Relaxed structures from a DFT study of interstitial H near the interface of amorphous HfO2 on amorphous Al2O3

They can include metastable forms and reference structures, such as a clean host or a free molecule. Learned potentials proposed many of the starting structures, and made any amorphous part.

A periodic cell (Al52HHf40O158, charge -1), relaxed in r2SCAN:
251
Lattice="11 0 0 0 11 0 0 0 23.3476" pbc="T T T"
Al 7.765 5.695 0.014
Al 3.297 7.205 0.035
O 0.775 4.529 0.147
Hf 0.031 6.567 0.232
Hf 1.131 9.55 0.332
O 2.322 0.184 0.448
Hf 4.814 2.27 0.508
O 9.676 3.091 0.568
O 3.761 5.511 0.551
O 7.045 7.207 0.653
Hf 8.14 1.842 0.876
Hf 4.479 10.029 1.019
O 9.98 8.204 1.142
Hf 7.985 8.921 1.124
O 1.679 7.645 1.192
O 4.382 7.851 1.363
O 8.505 10.938 1.43
O 7.491 4.954 1.621
O 1.013 2.002 1.678
O 4.125 1.1 1.926
Hf 5.377 5.842 1.853
O 6.249 9.769 1.875
O 5.037 3.795 1.976
O 10.201 5.679 2.011
O 6.492 1.554 2.203
Hf 0.095 3.826 2.176
O 0.749 9.954 2.332
O 3.303 9.908 2.642
Hf 2.254 0.711 2.749
H 8.541 1.794 2.96
O 1.704 4.449 3.03
Hf 2.897 7.964 3.081
Hf 10.656 8.335 3.107
O 8.448 9.066 3.172
Hf 7.416 0.022 3.352
Hf 8.447 5.278 3.376
O 3.947 6.277 3.36
O 6.602 6.478 3.514
Hf 5.282 2.61 3.65
O 9.74 3.661 3.71
O 1.176 7.195 3.721
O 3.482 1.811 4.14
O 7.157 3.873 4.233
O 9.436 6.988 4.187
O 1.252 0.878 4.493
O 4.553 4.225 4.633
Hf 2.65 5.137 4.612
O 8.968 0.411 4.714
Hf 7.49 7.971 4.718
O 6.387 9.762 4.727
O 6.545 1.494 4.967
Hf 8.55 2.477 4.973
O 3.265 8.509 4.963
O 10.822 9.119 4.98
Hf 10.8 0.037 5.53
O 1.934 3.505 5.57
Hf 5.745 5.573 5.619
O 7.786 5.978 5.682
O 5.817 7.59 5.91
O 1.388 6.053 6.05
Hf 4.69 9.285 6.005
O 4.219 0.269 6.079
Hf 2.642 1.608 6.083
O 10.112 5.106 6.145
Hf 10.579 7.185 6.072
O 10.366 2.081 6.207
O 8.61 8.575 6.232
O 3.864 5.842 6.506
O 8.138 3.158 6.849
O 1.471 10.99 6.868
O 4.39 2.807 6.964
Hf 0.671 4.123 7.013
Hf 5.688 1.24 7.167
O 0.948 8.201 7.334
O 7.744 0.821 7.502
O 6.319 5.014 7.504
Hf 8.459 5.09 7.454
O 9.931 10.607 7.452
Hf 7.947 9.83 7.56
Hf 2.596 6.952 7.661
O 5.905 10.121 7.692
O 1.647 2.43 7.836
O 3.728 8.699 7.841
O 9.618 6.92 7.852
Hf 9.437 1.802 8.06
O 10.087 3.802 8.412
O 1.512 5.343 8.411
Hf 0.679 9.923 8.389
Hf 4.899 4.047 8.573
O 3.907 0.799 8.673
O 6.024 2.37 8.896
O 4.136 5.904 9.287
O 0.031 0.829 9.373
O 8.398 9.225 9.356
Hf 4.304 9.93 9.413
O 8.389 5.468 9.521
Hf 2.228 1.655 9.61
O 3.219 3.512 9.672
Hf 9.442 7.32 9.848
O 2.152 10.345 9.764
O 2.267 7.314 9.95
O 0.012 8.667 9.936
O 8.878 2.174 9.982
O 5.802 8.453 10.013
Hf 2.212 5.219 10.286
O 5.873 10.95 10.421
Hf 9.59 4.051 10.505
O 0.808 3.782 10.555
Hf 5.594 1.906 10.843
O 5.634 3.995 10.761
Hf 4.534 7.143 10.861
O 10.532 6.034 11.003
Hf 7.263 9.6 11.053
O 3.659 8.967 11.249
Hf 10.205 0.847 11.28
O 3.721 1.504 11.255
Hf 1.541 8.888 11.369
O 8.382 7.856 11.484
O 1.29 1.445 11.596
O 8.262 0.266 11.755
O 8.251 4.428 12.033
Al 6.52 4.753 12.035
O 3.22 5.935 12.011
O 6.141 6.494 12.017
O 10.17 2.698 12.109
O 10.982 10.112 12.1
Al 0.876 3.174 12.226
Al 2.742 1.207 12.732
O 6.463 2.066 12.672
Al 10.745 6.263 12.76
O 1.117 7.438 12.829
Al 7.485 7.323 12.963
O 6.842 9.088 12.989
O 0.637 4.766 13.107
O 2.124 10.445 13.21
Al 8.119 1.321 13.307
O 2.246 2.909 13.365
O 9.068 6.324 13.555
Al 2.741 6.593 13.626
O 4.238 0.637 13.66
O 9.816 0.721 13.682
O 6.575 4.585 13.832
Al 0.328 10.66 13.867
Al 8.365 4.533 13.956
O 3.526 8.187 13.993
Al 5.623 1.544 14.177
O 8.624 2.799 14.282
Al 3.569 10.007 14.261
O 7.017 0.47 14.511
O 4.365 5.864 14.477
Al 1.518 4.077 14.682
O 6.743 7.286 14.727
Al 6.824 9.708 14.654
O 0.86 1.191 14.88
Al 10.21 2.103 14.908
Al 4.887 7.53 15.013
Al 5.382 4.608 15.111
O 1.943 5.828 15.074
O 10.814 9.623 15.21
O 10.826 3.793 15.345
O 5.17 9.488 15.282
O 5.219 2.806 15.365
O 8.215 9.165 15.605
O 8.412 5.184 15.785
O 3.038 10.78 15.78
Al 8.191 7.288 15.877
Al 2.178 1.328 16.045
O 2.398 3.182 15.991
O 9.963 7.067 16.205
O 9.638 1.2 16.319
Al 9.308 10.403 16.345
Al 10.233 5.168 16.43
Al 0.037 8.445 16.508
O 4.291 7.349 16.676
Al 2.263 6.254 16.812
O 5.837 4.877 16.866
Al 4.317 10.303 17.008
Al 5.491 2.402 17.14
O 1.609 7.919 17.153
O 5.27 0.732 17.275
O 7.238 2.832 17.345
Al 7.621 4.637 17.313
O 0.71 5.502 17.348
O 7.337 7.168 17.468
Al 8.502 1.638 17.562
O 10.329 9.693 17.636
O 7.989 10.964 17.587
O 2.459 1.538 17.755
Al 2.531 3.377 17.787
Al 5.596 7.627 17.81
O 9.581 4.352 17.926
O 3.182 5.17 17.892
O 5.51 9.347 18.028
O 2.937 10.076 18.216
O 4.399 3.158 18.401
Al 4.892 4.973 18.45
Al 2.088 8.663 18.691
Al 6.871 10.243 18.702
O 1.155 3.543 18.943
Al 0.145 5.046 19.027
O 7.606 5.114 19.043
O 9.131 2.031 19.129
O 5.301 6.582 19.164
Al 7.999 6.954 19.247
Al 2.654 0.516 19.272
Al 10.655 10.378 19.258
O 9.728 6.821 19.464
O 7.661 8.848 19.484
O 0.821 0.641 19.576
Al 8.818 3.827 19.574
O 0.642 8.979 19.672
O 3.037 7.934 19.947
O 1.114 6.246 19.963
O 6.684 0.438 20.071
Al 0.964 2.326 20.218
O 2.724 2.016 20.291
O 5.335 4.444 20.263
Al 3.962 3.219 20.424
Al 10.976 7.532 20.439
O 9.384 10.763 20.392
Al 8.24 1.29 20.539
O 10.272 4.176 20.555
O 3.748 10.674 20.553
O 7.804 3.049 20.811
Al 2.681 6.329 20.795
Al 5.705 6.103 20.983
O 7.256 6.972 20.965
O 2.979 4.555 21.139
Al 3.952 8.912 21.148
Al 7.22 8.705 21.188
Al 5.275 0.318 21.259
O 5.073 2.245 21.425
O 5.644 9.382 21.466
Al 6.38 3.51 21.632
O 4.317 6.988 21.714
O 0.512 2.416 21.953
O 10.991 8.034 22.135
Al 9.423 10.606 22.15
O 8.446 1.048 22.319
Al 10.37 3.859 22.397
O 6.38 5.122 22.4
O 1.945 6.388 22.441
O 8.288 9.287 22.457
O 9.422 5.514 22.726
O 3.113 8.987 22.787
Al 2.542 4.605 22.928
O 10.95 10.845 22.859
O 5.21 0.375 23.044
Al 1.484 1.702 23.308
O 6.681 2.8 23.262
O 2.933 2.858 23.252

A periodic cell (Al52HHf40O158, charge -1), relaxed in r2SCAN:
251
Lattice="11 0 0 0 11 0 0 0 23.3476" pbc="T T T"
O 0.766 4.499 0.123
Al 3.312 7.172 0.053
Hf 1.201 9.514 0.301
O 2.445 0.154 0.433
Hf 4.708 2.272 0.44
Hf 0.029 6.494 0.363
O 9.663 3.053 0.525
O 3.765 5.467 0.547
O 7.002 7.245 0.609
Hf 8.165 1.818 0.797
Hf 4.433 10.031 1.033
Hf 7.972 8.929 1.099
O 1.683 7.642 1.224
O 9.863 8.068 1.225
O 1.014 1.944 1.404
O 4.375 7.853 1.388
O 8.562 10.948 1.45
O 7.45 4.99 1.591
O 5.054 3.743 1.948
Hf 5.356 5.842 1.871
O 6.247 9.839 1.861
O 4.341 1.126 2.003
O 10.184 5.517 2.055
Hf 0.114 3.583 2.242
O 0.653 9.997 2.225
O 7.016 1.746 2.578
O 3.231 9.944 2.638
Hf 2.176 0.855 2.754
O 1.687 4.521 2.942
Hf 2.84 8 3.134
Hf 10.555 8.502 3.138
O 8.385 9.065 3.191
Hf 8.472 5.264 3.311
O 3.882 6.29 3.354
Hf 7.337 10.902 3.409
H 0.685 2.272 3.544
O 6.583 6.451 3.504
Hf 5.272 2.614 3.641
O 9.454 3.464 3.55
O 1.049 7.35 3.776
O 3.407 1.901 4.095
O 9.402 6.998 4.158
O 7.035 3.942 4.354
O 8.98 0.552 4.468
Hf 2.633 5.034 4.545
O 1.501 0.4 4.585
O 4.521 4.225 4.588
Hf 7.462 7.91 4.746
O 6.313 9.712 4.733
Hf 8.378 2.496 5.035
O 3.228 8.448 5.031
O 10.658 9.184 5.045
O 6.456 1.491 5.098
Hf 10.787 0.128 5.51
O 1.864 3.451 5.532
Hf 5.784 5.496 5.622
O 7.796 5.998 5.702
O 5.733 7.505 5.873
O 1.492 6.044 6.021
Hf 10.692 7.176 6
Hf 4.667 9.253 6.036
O 4.192 0.229 6.052
Hf 2.646 1.575 6.079
O 10.164 5.118 6.086
O 10.334 2.074 6.172
O 8.472 8.602 6.274
O 3.933 5.576 6.733
O 4.328 2.768 6.865
O 8.178 3.203 6.878
O 1.418 0.068 6.958
Hf 0.697 4.135 7.019
Hf 5.648 1.23 7.179
O 1.01 8.2 7.305
O 9.911 10.626 7.418
O 7.734 0.864 7.478
O 6.387 4.987 7.519
Hf 8.511 5.144 7.451
Hf 7.933 9.867 7.606
Hf 2.648 6.93 7.695
O 5.891 10.127 7.692
O 1.65 2.465 7.838
O 9.691 6.95 7.809
O 3.76 8.675 7.885
Hf 9.442 1.823 8.066
O 10.113 3.824 8.402
Hf 4.768 4.138 8.387
O 1.507 5.366 8.425
Hf 0.654 9.91 8.372
O 3.883 0.798 8.645
O 5.932 2.465 8.826
O 4.118 5.94 9.311
O 0.004 0.836 9.371
O 8.42 9.254 9.385
Hf 4.311 9.953 9.444
O 8.42 5.51 9.506
Hf 2.216 1.652 9.597
O 3.229 3.522 9.671
Hf 9.451 7.34 9.836
O 2.137 10.342 9.758
O 0.014 8.675 9.94
O 8.854 2.213 9.966
O 2.249 7.322 9.961
O 5.807 8.479 10.032
Hf 2.213 5.229 10.309
O 5.9 0.006 10.385
Hf 9.591 4.072 10.506
O 0.805 3.792 10.555
Hf 5.554 2.005 10.779
O 5.608 4.043 10.813
Hf 4.551 7.153 10.886
O 10.539 6.055 11.004
Hf 7.261 9.633 11.063
O 3.708 1.484 11.228
Hf 10.206 0.847 11.278
O 3.663 8.977 11.258
Hf 1.542 8.897 11.363
O 8.393 7.879 11.483
O 1.283 1.452 11.591
O 8.277 0.281 11.755
O 8.262 4.463 12.036
O 3.222 5.955 12.024
O 6.152 6.524 12.042
O 10.161 2.705 12.097
Al 6.526 4.777 12.057
O 10.983 10.121 12.102
Al 0.869 3.178 12.222
O 6.463 2.073 12.632
Al 2.743 1.213 12.717
Al 10.75 6.28 12.761
O 1.123 7.452 12.841
Al 7.506 7.351 12.967
O 6.854 9.112 12.999
O 0.632 4.773 13.104
O 2.127 10.455 13.208
Al 8.12 1.347 13.291
O 2.246 2.918 13.352
O 9.079 6.349 13.564
Al 2.744 6.613 13.637
O 4.236 0.656 13.654
O 9.818 0.735 13.685
O 6.588 4.596 13.848
Al 0.333 10.672 13.864
Al 8.376 4.553 13.963
O 3.541 8.2 14.001
Al 5.627 1.57 14.14
O 8.633 2.817 14.278
Al 3.576 10.023 14.257
O 7.019 0.499 14.503
O 4.371 5.872 14.488
Al 1.522 4.085 14.672
O 6.756 7.301 14.733
Al 6.835 9.738 14.66
O 0.867 1.202 14.876
Al 10.215 2.113 14.907
Al 4.904 7.54 15.016
Al 5.391 4.616 15.12
O 1.942 5.837 15.077
O 10.825 9.635 15.21
O 5.181 9.509 15.287
O 5.231 2.809 15.364
O 10.836 3.802 15.351
O 8.222 9.183 15.611
O 8.421 5.196 15.787
O 3.051 10.789 15.78
Al 8.204 7.298 15.878
Al 2.191 1.336 16.033
O 2.408 3.192 15.979
O 9.976 7.075 16.2
O 9.652 1.209 16.323
Al 9.328 10.41 16.347
Al 10.24 5.177 16.433
Al 0.057 8.446 16.498
O 4.319 7.361 16.681
Al 2.259 6.256 16.815
O 5.851 4.885 16.874
Al 4.34 10.296 16.997
Al 5.504 2.399 17.138
O 1.624 7.924 17.156
O 5.283 0.729 17.303
Al 7.637 4.655 17.327
O 7.248 2.841 17.361
O 0.706 5.524 17.364
O 7.367 7.163 17.48
Al 8.52 1.651 17.566
O 10.346 9.678 17.632
O 8.017 10.972 17.603
O 2.472 1.545 17.743
Al 2.538 3.386 17.772
Al 5.623 7.624 17.814
O 9.57 4.373 17.926
O 3.188 5.177 17.884
O 5.536 9.343 18.027
O 2.959 10.061 18.208
O 4.398 3.162 18.392
Al 4.896 4.976 18.448
Al 2.106 8.652 18.703
Al 6.888 10.242 18.702
O 1.149 3.558 18.92
Al 0.143 5.076 19.049
O 9.159 2.044 19.133
O 7.615 5.125 19.069
Al 2.683 0.503 19.249
O 5.321 6.579 19.169
Al 10.684 10.352 19.241
Al 8.023 6.962 19.269
O 0.845 0.619 19.527
O 9.747 6.864 19.522
O 7.673 8.848 19.497
Al 8.819 3.837 19.587
O 0.669 8.971 19.706
O 1.124 6.262 19.991
O 3.066 7.922 19.952
O 6.709 0.428 20.078
Al 0.966 2.305 20.14
O 2.726 2 20.274
O 5.347 4.428 20.255
Al 3.963 3.212 20.403
O 9.427 10.754 20.379
Al 8.272 1.27 20.524
O 10.251 4.25 20.549
Al 0.002 7.544 20.524
O 3.766 10.654 20.552
O 7.828 3.026 20.837
Al 2.696 6.327 20.811
Al 5.726 6.085 20.978
O 7.271 6.975 20.994
O 2.987 4.554 21.116
Al 7.254 8.71 21.204
Al 3.989 8.888 21.151
Al 5.29 0.302 21.258
O 5.076 2.224 21.393
O 5.674 9.382 21.485
Al 6.384 3.478 21.63
O 4.341 6.972 21.723
O 0.469 2.419 21.841
Al 9.529 10.601 22.131
O 0.05 8.078 22.237
O 8.481 1 22.296
Al 10.387 3.872 22.377
O 6.401 5.085 22.385
O 1.957 6.376 22.46
O 8.365 9.293 22.453
O 9.428 5.539 22.753
O 3.136 8.952 22.788
O 0.111 10.926 22.762
Al 2.513 4.583 22.903
O 5.187 0.373 23.044
Al 1.429 1.533 23.102
O 2.891 2.813 23.137
O 6.627 2.719 23.281
Al 7.753 5.734 23.336

A periodic cell (Al52HHf40O158, charge +1), relaxed in HSE06:
251
Lattice="11 0 0 0 11 0 0 0 23.3476" pbc="T T T"
Al 7.729 5.735 0.011
O 0.76 4.591 0.122
Hf 10.982 6.61 0.211
O 2.38 0.329 0.307
Hf 1.228 9.637 0.275
Hf 4.761 2.299 0.443
O 9.684 3.073 0.531
O 3.885 5.521 0.513
O 6.858 7.186 0.657
Hf 8.184 1.81 0.781
Hf 4.418 10.098 0.979
O 9.655 7.967 1.14
Hf 7.867 8.887 1.096
O 1.256 7.84 1.411
O 4.302 7.913 1.379
O 8.568 10.926 1.465
O 7.503 4.993 1.633
O 1.033 2.037 1.65
Hf 5.397 5.811 1.91
O 6.169 9.856 1.901
H 10.366 10.581 1.923
O 4.338 1.051 1.955
O 5.089 3.726 1.979
O 10.286 5.721 2.108
O 0.188 10.089 2.121
Hf 0.073 3.845 2.164
O 2.825 9.93 2.292
O 7.014 1.728 2.549
Hf 2.357 0.913 2.752
Hf 2.873 7.962 3.044
Hf 10.638 8.077 2.994
O 1.671 4.374 3.07
O 8.333 9.003 3.148
O 3.897 6.264 3.311
Hf 8.41 5.242 3.407
Hf 7.373 10.894 3.41
O 9.563 3.486 3.532
O 6.586 6.45 3.551
Hf 5.376 2.683 3.731
O 1.259 7.11 3.835
O 3.542 1.865 4.131
O 9.403 6.939 4.182
O 9.02 0.543 4.43
O 1.294 0.85 4.418
O 7.118 3.918 4.351
O 4.548 4.269 4.638
Hf 2.605 5.174 4.63
O 3.405 8.787 4.711
Hf 7.485 7.938 4.765
O 10.811 9.082 4.797
O 6.454 9.78 4.865
O 6.53 1.518 5.116
Hf 8.475 2.471 5.073
Hf 10.809 10.997 5.43
O 1.941 3.509 5.592
Hf 5.712 5.588 5.694
O 7.759 6.015 5.74
O 5.806 7.612 5.926
O 4.226 0.294 6.099
Hf 2.653 1.626 6.123
O 10.07 5.053 6.096
O 1.329 6.01 6.112
Hf 10.56 7.175 6.061
Hf 4.683 9.309 6.062
O 10.304 2.019 6.159
O 8.668 8.566 6.219
O 3.803 5.975 6.424
O 1.438 10.986 6.786
O 8.127 3.145 6.913
O 4.395 2.817 7.023
Hf 0.656 4.121 7.029
Hf 5.691 1.239 7.224
O 0.936 8.211 7.281
O 9.937 10.579 7.36
O 7.774 0.794 7.502
O 6.287 5.003 7.54
Hf 8.457 5.084 7.476
Hf 7.946 9.809 7.55
Hf 2.536 6.944 7.709
O 5.903 10.123 7.719
O 1.62 2.394 7.833
O 9.642 6.877 7.845
O 3.686 8.704 7.818
Hf 9.476 1.766 8.076
O 10.091 3.783 8.409
O 1.525 5.296 8.43
Hf 0.669 9.935 8.361
O 3.893 0.783 8.683
Hf 4.928 4.01 8.682
O 6.04 2.325 8.964
O 4.141 5.878 9.316
O 8.393 9.211 9.34
O 0.004 0.776 9.359
Hf 4.291 9.913 9.431
O 8.398 5.457 9.522
Hf 2.234 1.645 9.633
O 3.205 3.494 9.688
O 2.14 10.333 9.743
Hf 9.444 7.307 9.849
O 2.236 7.285 9.916
O 0.009 8.667 9.897
O 8.911 2.157 9.986
O 5.791 8.44 10.013
Hf 2.208 5.204 10.312
Hf 9.591 4.037 10.525
O 5.843 10.915 10.457
O 0.8 3.773 10.569
O 5.622 3.957 10.804
Hf 5.6 1.857 10.906
Hf 4.549 7.123 10.88
O 10.522 6.029 11.011
Hf 7.263 9.581 11.055
O 3.631 8.933 11.228
Hf 10.195 0.838 11.301
O 3.709 1.487 11.261
Hf 1.52 8.872 11.35
O 8.38 7.844 11.474
O 1.283 1.435 11.59
O 8.249 0.259 11.757
O 8.246 4.413 12.046
O 3.213 5.945 12.012
O 6.149 6.468 12.02
O 10.168 2.694 12.118
Al 6.518 4.726 12.067
O 10.992 10.1 12.098
Al 0.871 3.162 12.238
Al 2.736 1.197 12.745
O 6.473 2.057 12.713
Al 10.739 6.254 12.769
O 1.108 7.43 12.818
Al 7.492 7.305 12.96
O 6.849 9.067 12.982
O 0.644 4.763 13.108
O 2.126 10.452 13.235
Al 8.12 1.302 13.331
O 2.235 2.896 13.371
O 4.252 0.628 13.645
O 9.06 6.315 13.56
Al 2.727 6.595 13.629
O 9.829 0.72 13.664
O 6.57 4.559 13.856
Al 0.336 10.655 13.872
Al 8.361 4.518 13.975
O 3.526 8.182 13.995
Al 5.631 1.516 14.204
O 8.628 2.785 14.293
Al 3.578 10.01 14.273
O 7.021 0.436 14.523
O 4.359 5.838 14.474
Al 1.509 4.085 14.682
O 6.739 7.292 14.724
Al 6.822 9.667 14.655
O 0.858 1.191 14.888
Al 10.218 2.104 14.906
Al 4.877 7.506 15.005
Al 5.366 4.577 15.124
O 1.933 5.835 15.079
O 10.805 9.625 15.206
O 5.163 9.482 15.286
O 5.224 2.759 15.412
O 10.823 3.802 15.353
O 8.214 9.151 15.616
O 8.411 5.182 15.792
O 3.085 10.838 15.787
Al 8.197 7.274 15.863
Al 2.175 1.356 16.04
O 2.392 3.201 15.992
O 9.965 7.063 16.197
O 9.643 1.198 16.311
Al 9.304 10.402 16.339
Al 10.235 5.176 16.44
Al 0.03 8.444 16.497
O 4.279 7.311 16.665
Al 2.266 6.267 16.809
O 5.827 4.866 16.869
Al 4.314 10.316 17.02
Al 5.505 2.38 17.188
O 1.605 7.932 17.151
Al 7.61 4.669 17.329
O 5.33 0.695 17.42
O 7.244 2.848 17.387
O 0.704 5.531 17.374
O 7.338 7.13 17.454
Al 8.518 1.653 17.552
O 10.334 9.695 17.625
O 7.998 10.983 17.58
O 2.445 1.565 17.755
Al 2.509 3.401 17.785
Al 5.597 7.601 17.78
O 9.572 4.382 17.943
O 3.161 5.177 17.905
O 5.468 9.311 18.009
O 2.922 10.102 18.217
O 4.378 3.16 18.404
Al 4.869 4.968 18.428
Al 6.79 10.304 18.625
Al 2.076 8.687 18.675
O 1.141 3.576 18.957
Al 0.123 5.079 19.045
O 9.155 2.03 19.126
O 7.6 5.128 19.074
O 5.301 6.567 19.142
Al 8.001 6.986 19.225
Al 10.654 10.393 19.228
Al 2.638 0.55 19.257
O 7.6 8.883 19.422
O 9.724 6.872 19.468
O 0.81 0.658 19.571
Al 8.802 3.825 19.567
O 0.645 9.005 19.674
O 3.014 7.952 19.95
O 6.671 0.455 20.061
O 1.074 6.253 20.063
Al 0.944 2.339 20.196
O 2.703 2.044 20.305
O 5.322 4.431 20.25
Al 3.926 3.261 20.428
Al 10.961 7.581 20.445
O 9.38 10.733 20.374
Al 8.249 1.26 20.501
O 3.742 10.712 20.533
O 10.232 4.217 20.559
O 7.806 3.009 20.812
Al 2.666 6.371 20.815
Al 5.764 6.083 20.909
O 7.268 7.015 20.95
Al 7.195 8.75 21.12
Al 3.956 8.968 21.077
Al 5.273 0.337 21.231
O 2.968 4.617 21.176
O 5.628 9.42 21.449
O 5.024 2.282 21.466
Al 6.383 3.494 21.61
O 4.39 7.005 21.645
O 0.493 2.462 21.931
Al 9.425 10.545 22.118
O 0.004 8.093 22.155
O 8.438 0.992 22.289
O 6.433 5.099 22.342
Al 10.357 3.899 22.366
O 8.236 9.281 22.447
O 2.037 6.511 22.562
O 9.394 5.525 22.767
O 3.158 8.995 22.764
O 10.951 10.823 22.825
O 5.212 0.394 23.02
Al 2.548 4.698 22.951
Al 3.578 7.204 23.246
Al 1.487 1.805 23.261
O 6.657 2.753 23.285
O 2.916 2.96 23.287
